Relaxed surfaces of Er6Cu2Al (Immm)

Miller indices refer to the conventional cell with roughly a = 9.3 Å, b = 9.6 Å, c = 10.1 Å. A slab's termination, or an adsorbate's site, needn't be the most stable one. Unless it was free, the lattice is the bulk crystal's, which may come from another functional.

A (031) slab (16 Al, 32 Cu and 96 Er atoms), relaxed in r2SCAN:
144
Lattice="16.401 0 0 5.159 17.6589 0 0 0 27.5091" pbc="T T F"
Al 15.331 14.691 7.892
Cu 6.987 2.677 8.035
Cu 9.61 11.64 8.035
Er 8.351 16.72 8.331
Er 5.776 7.901 8.371
Cu 10.763 1.677 8.47
Cu 13.334 10.45 8.468
Er 8.362 0.233 8.592
Er 9.354 4.053 8.598
Er 10.864 9.207 8.599
Er 12.083 12.959 8.593
Er 18.308 13.819 8.75
Er 15.914 4.93 8.891
Er 1.774 2.158 9.148
Er 2.908 6.058 9.147
Er 4.334 11.005 9.14
Er 5.47 14.879 9.142
Er 15.441 12.038 9.39
Er 16.854 16.867 9.388
Er 12.907 3.059 9.523
Al 8.6 7.072 9.478
Er 14.385 8.123 9.52
Al 11.133 15.911 9.507
Er 15.128 0.363 9.624
Er 17.698 9.214 9.628
Er 5.16 1.337 9.724
Er 6.189 4.89 9.69
Er 7.745 10.209 9.689
Er 8.787 13.749 9.724
Er 11.565 6.204 10.247
Er 13.993 15.079 10.378
Cu 7.713 2.535 10.482
Cu 10.301 11.369 10.482
Cu 6.493 12.479 10.547
Cu 3.905 3.648 10.555
Al 3.95 8.44 10.688
Al 6.562 17.238 10.678
Cu 1.603 4.322 10.873
Cu 14.172 5.441 10.903
Cu 4.2 13.148 10.864
Cu 16.69 14.291 10.863
Er 10.229 1.789 11.229
Er 12.822 10.641 11.226
Er 15.669 3.053 11.639
Er 16.721 6.65 11.643
Er 18.255 11.931 11.621
Er 19.278 15.438 11.617
Er 6.665 7.642 11.842
Er 9.25 16.458 11.857
Er 8.896 4.921 12.052
Er 10.012 8.721 12.052
Er 11.419 13.696 12.097
Er 12.562 17.628 12.098
Al 13.264 0.928 12.153
Al 15.844 9.735 12.163
Er 2.666 1.899 12.4
Er 3.796 5.801 12.398
Er 5.236 10.751 12.4
Er 6.371 14.603 12.401
Er 5.989 3.07 12.656
Er 8.564 11.843 12.659
Er 12.412 4.038 12.758
Er 13.448 7.572 12.761
Er 15.011 12.835 12.758
Er 16.056 16.421 12.757
Er 16.237 0.03 13.211
Er 18.81 8.896 13.24
Cu 11.086 6.344 13.37
Cu 13.677 15.171 13.457
Cu 14.982 5.202 13.552
Cu 17.573 14.036 13.55
Al 8.693 2.308 13.754
Al 11.256 11.03 13.755
Cu 4.967 8.136 13.957
Cu 7.535 16.961 13.959
Cu 8.863 6.994 14.139
Cu 11.431 15.826 14.052
Er 17.54 4.442 14.269
Er 20.113 13.308 14.298
Er 6.501 5.766 14.748
Er 4.938 0.503 14.751
Er 7.537 9.3 14.751
Er 9.052 14.576 14.752
Er 11.384 1.495 14.85
Er 13.96 10.268 14.853
Er 14.713 2.587 15.11
Er 16.153 7.537 15.111
Er 17.283 11.439 15.109
Er 18.737 16.394 15.108
Al 4.105 3.603 15.346
Al 6.685 12.41 15.357
Er 12.546 13.369 15.411
Er 13.689 17.301 15.412
Er 9.937 4.617 15.457
Er 11.053 8.417 15.458
Er 13.283 5.696 15.667
Er 15.858 14.539 15.652
Er 1.694 1.407 15.888
Er 3.228 6.688 15.867
Er 4.28 10.285 15.87
Er 5.83 15.559 15.892
Er 7.127 2.697 16.283
Er 9.72 11.549 16.28
Cu 15.749 0.19 16.645
Cu 5.777 7.897 16.606
Cu 18.346 9.016 16.637
Cu 8.417 16.706 16.646
Al 15.999 4.898 16.821
Al 18.546 13.759 16.831
Cu 13.456 0.859 16.962
Cu 9.648 1.969 17.027
Cu 16.044 9.69 16.954
Cu 12.236 10.803 17.027
Er 11.115 15.917 17.131
Er 8.384 7.134 17.262
Er 12.203 3.129 17.82
Er 13.76 8.448 17.819
Er 14.789 12.001 17.785
Er 16.321 17.248 17.785
Er 2.251 4.124 17.882
Er 4.821 12.975 17.885
Er 5.564 5.215 17.989
Al 11.349 6.266 18.031
Er 7.042 10.279 17.986
Al 13.975 15.086 18.002
Er 4.508 1.3 18.119
Er 8.254 14.13 18.122
Er 15.615 2.333 18.369
Er 17.041 7.28 18.363
Er 18.175 11.18 18.361
Er 19.638 16.117 18.368
Er 4.035 8.408 18.618
Er 6.8 17.178 18.76
Er 7.866 0.379 18.916
Er 9.085 4.131 18.91
Er 10.595 9.285 18.911
Er 11.586 13.105 18.917
Cu 6.615 2.888 19.041
Cu 9.186 11.661 19.039
Er 14.173 5.437 19.138
Er 16.756 14.277 19.178
Cu 10.339 1.698 19.474
Cu 12.962 10.661 19.474
Al 9.777 16.306 19.617

A (013) slab (16 Al, 32 Cu and 96 Er atoms), relaxed in r2SCAN:
144
Lattice="15.9668 0 0 5.2993 17.6173 0 0 0 28.037" pbc="T T F"
Er 8.574 15.939 7.677
Er 8.693 12.079 8.011
Cu 3.012 3.871 8.093
Al 17.183 14.049 8.07
Cu 5.964 12.781 8.229
Cu 17.3 9.188 8.358
Cu 14.641 0.41 8.455
Er 16.458 2.571 8.825
Er 17.599 6.365 8.828
Er 19.071 11.491 8.765
Er 20.21 15.15 8.776
Er 11.993 10.814 9.099
Er 9.478 1.951 9.196
Al 3.977 8.375 9.256
Er 9.197 8.692 9.33
Er 15.645 11.599 9.326
Al 6.499 17.228 9.294
Er 11.854 17.422 9.345
Er 12.92 2.741 9.406
Er 8.225 5.322 9.377
Er 14.578 8.218 9.351
Er 10.899 14.121 9.375
Er 17.245 16.921 9.369
Er 14.448 14.868 9.461
Er 11.694 6.116 9.592
Er 3.602 1.631 9.855
Er 4.727 5.415 9.92
Er 6.206 10.453 9.939
Cu 6.611 7.582 10.115
Er 7.319 14.276 10.126
Cu 9.361 16.467 10.179
Cu 2.241 4.115 10.354
Cu 4.87 12.909 10.417
Al 6.928 2.706 10.82
Er 15.007 5.102 10.814
Er 17.738 13.853 10.844
Er 17.499 9.149 10.944
Al 9.588 11.554 10.917
Er 14.816 0.359 11.054
Cu 11.531 1.32 11.176
Cu 14.253 10.143 11.156
Cu 9.746 6.692 11.336
Cu 12.464 15.466 11.321
Er 10.278 3.862 11.848
Er 11.765 8.792 11.84
Er 12.94 12.614 11.847
Er 14.403 17.521 11.821
Er 4.81 8.117 12.192
Er 7.487 17.04 12.215
Er 2.071 6.006 12.35
Er 1.048 2.676 12.353
Al 12.574 5.852 12.449
Er 3.708 11.394 12.375
Al 15.221 14.611 12.352
Er 4.719 14.868 12.39
Er 5.563 0.17 12.524
Er 7.162 5.583 12.504
Er 8.173 8.969 12.524
Er 9.846 14.438 12.574
Er 4.462 3.432 12.732
Er 7.115 12.234 12.819
Er 14.943 7.84 12.947
Er 13.406 2.881 12.993
Er 16.089 11.628 12.983
Er 17.554 16.661 12.984
Cu 10.882 1.548 13.525
Cu 15.49 4.958 13.484
Cu 13.567 10.31 13.518
Cu 18.277 13.707 13.567
Er 7.819 2.428 13.944
Er 10.432 11.279 13.947
Al 18.258 8.885 13.987
Al 15.665 0.123 14.05
Er 10.137 6.579 14.093
Er 12.823 15.345 14.09
Cu 7.074 7.459 14.512
Cu 4.978 12.918 14.47
Cu 9.689 16.314 14.519
Cu 2.467 4.049 14.553
Er 4.551 6.127 15.044
Er 3.013 1.167 15.09
Er 5.701 9.963 15.053
Er 7.167 14.996 15.054
Er 16.14 14.391 15.218
Er 13.495 5.575 15.305
Er 9.784 0.039 15.513
Er 10.794 3.424 15.532
Er 12.393 8.837 15.513
Er 13.41 12.187 15.463
Al 5.382 3.155 15.588
Er 18.537 11.757 15.647
Er 15.885 3.001 15.687
Er 16.908 6.331 15.683
Al 8.035 12.014 15.685
Er 19.548 15.231 15.662
Er 13.146 0.89 15.845
Er 15.768 9.584 15.822
Er 6.191 0.215 16.197
Er 7.679 5.145 16.189
Er 8.853 9.103 16.216
Er 10.316 14.01 16.19
Cu 8.21 2.316 16.701
Cu 10.791 11.158 16.716
Cu 6.426 7.687 16.861
Cu 9.003 16.481 16.88
Er 3.141 8.648 16.983
Al 13.667 15.071 17.12
Er 5.756 17.476 17.093
Er 2.95 3.905 17.223
Al 11.029 6.301 17.217
Er 5.518 12.771 17.193
Cu 18.385 13.716 17.62
Cu 15.715 4.892 17.683
Cu 11.345 1.425 17.922
Cu 13.895 10.158 17.858
Er 15.937 12.348 17.911
Er 13.23 3.592 18.117
Er 17.05 16.171 18.098
Er 14.354 7.376 18.182
Er 6.262 2.892 18.445
Er 5.036 6.266 18.631
Er 8.808 11.756 18.576
Er 8.76 0.315 18.707
Er 3.379 0.789 18.686
Er 9.731 3.685 18.66
Er 11.402 9.202 18.692
Al 16.756 9.397 18.743
Er 6.011 9.704 18.668
Er 12.357 12.504 18.662
Er 7.611 15.026 18.711
Al 13.98 0.632 18.781
Er 8.478 7.056 18.841
Er 11.263 15.811 18.938
Er 16.325 2.643 19.209
Er 17.465 6.437 19.212
Er 19.013 11.474 19.261
Er 20.151 15.134 19.272
Cu 3.316 8.597 19.582
Cu 5.956 17.437 19.679
Cu 17.292 13.844 19.808
Cu 14.944 5.136 19.944
Al 6.073 12.576 19.967
Er 14.563 14.545 20.026
Er 14.681 10.685 20.36

A (103) slab (16 Al, 32 Cu and 96 Er atoms), relaxed in r2SCAN:
144
Lattice="9.6339 0 0 0 29.3488 0 0 0 27.8067" pbc="T T F"
Al 0 26.478 7.818
Cu 3.489 26.455 7.773
Cu 6.145 26.455 7.773
Cu 4.817 7.126 8.042
Cu 0 21.832 8.004
Er 3.058 2.546 8.591
Er 6.576 2.546 8.591
Er 1.766 17.139 8.573
Er 7.868 17.139 8.573
Er 1.85 24.101 8.573
Er 7.784 24.101 8.573
Er 0 4.579 8.713
Er 2.92 9.294 8.656
Er 6.714 9.294 8.656
Er 0 14.211 8.685
Er 4.817 28.894 8.712
Er 4.817 19.248 8.764
Al 0 7.729 9.418
Al 4.817 22.367 9.431
Er 0 1.07 9.606
Er 2.979 12.803 9.798
Er 6.655 12.803 9.798
Er 4.817 15.868 9.768
Er 1.888 27.494 9.844
Er 7.746 27.494 9.844
Er 0 10.868 9.92
Er 1.758 20.512 9.918
Er 7.876 20.512 9.918
Er 3.037 5.846 9.953
Er 6.597 5.846 9.953
Er 4.817 25.521 9.975
Cu 0 22.731 10.226
Cu 4.817 8.076 10.255
Cu 1.591 3.398 10.659
Cu 8.042 3.398 10.659
Cu 3.142 18.068 10.675
Cu 6.492 18.068 10.675
Al 4.817 3.4 10.816
Al 0 18.056 10.789
Cu 0 13.251 11.138
Cu 4.817 27.961 11.188
Er 0 25.151 11.531
Er 3.06 0.909 11.614
Er 6.573 0.909 11.614
Er 4.817 10.484 11.574
Er 1.753 15.548 11.604
Er 7.881 15.548 11.604
Er 2.921 23.236 11.717
Er 6.713 23.236 11.717
Er 1.876 8.617 11.763
Er 7.758 8.617 11.763
Er 0 5.696 11.87
Er 4.817 20.354 11.888
Al 4.817 13.766 12.246
Al 0 28.463 12.272
Er 0 21.776 12.845
Er 0 2.323 12.93
Er 4.817 7.114 12.865
Er 2.953 4.18 13.038
Er 6.681 4.18 13.038
Er 1.766 11.866 12.984
Er 7.868 11.866 12.984
Er 4.817 17.036 12.986
Er 1.842 18.855 13.042
Er 7.792 18.855 13.042
Er 3.045 26.537 13.002
Er 6.589 26.537 13.002
Cu 0 14.147 13.419
Cu 4.817 28.855 13.452
Al 0 9.434 13.95
Cu 3.406 9.429 13.921
Cu 6.228 9.429 13.921
Cu 1.411 24.099 13.886
Al 4.817 24.095 13.857
Cu 8.223 24.099 13.886
Cu 0 4.674 14.354
Cu 4.817 19.382 14.388
Er 1.864 0 14.768
Er 7.77 0 14.768
Er 1.772 6.992 14.805
Er 7.862 6.992 14.805
Er 2.975 14.674 14.764
Er 6.658 14.674 14.764
Er 0 16.493 14.821
Er 3.051 21.663 14.822
Er 6.583 21.663 14.822
Er 4.817 1.857 14.877
Er 0 26.415 14.942
Er 4.817 11.753 14.961
Al 4.817 5.065 15.534
Al 0 19.763 15.561
Er 0 13.175 15.919
Er 4.817 27.833 15.937
Er 2.941 24.911 16.044
Er 6.693 24.911 16.044
Er 1.896 10.293 16.09
Er 7.738 10.293 16.09
Er 1.756 3.271 16.193
Er 7.877 3.271 16.193
Er 3.064 17.981 16.203
Er 6.569 17.981 16.203
Er 0 23.045 16.232
Er 4.817 8.378 16.276
Cu 0 5.568 16.618
Cu 4.817 20.277 16.669
Al 0 0.78 16.991
Al 4.817 15.473 17.017
Cu 3.226 0.782 17.148
Cu 6.408 0.782 17.148
Cu 1.675 15.461 17.132
Cu 7.959 15.461 17.132
Cu 4.817 10.798 17.58
Cu 0 25.452 17.551
Er 0 8.008 17.832
Er 3.059 13.017 17.889
Er 6.575 13.017 17.889
Er 4.817 22.661 17.887
Er 1.78 27.683 17.854
Er 7.854 27.683 17.854
Er 2.929 6.034 17.963
Er 6.705 6.034 17.963
Er 0 17.661 18.038
Er 1.838 20.725 18.008
Er 7.796 20.725 18.008
Er 4.817 3.11 18.201
Al 0 11.162 18.376
Al 4.817 25.8 18.388
Er 0 14.281 19.042
Er 0 4.634 19.095
Er 4.817 19.318 19.122
Er 4.817 28.949 19.094
Er 1.759 1.633 19.216
Er 7.875 1.633 19.216
Er 2.967 9.428 19.233
Er 6.667 9.428 19.233
Er 3.051 16.39 19.234
Er 6.583 16.39 19.234
Er 1.897 24.235 19.151
Er 7.737 24.235 19.151
Cu 4.817 11.697 19.802
Cu 0 26.403 19.765
Cu 1.328 7.074 20.034
Al 4.817 7.051 19.988
Cu 8.306 7.074 20.034
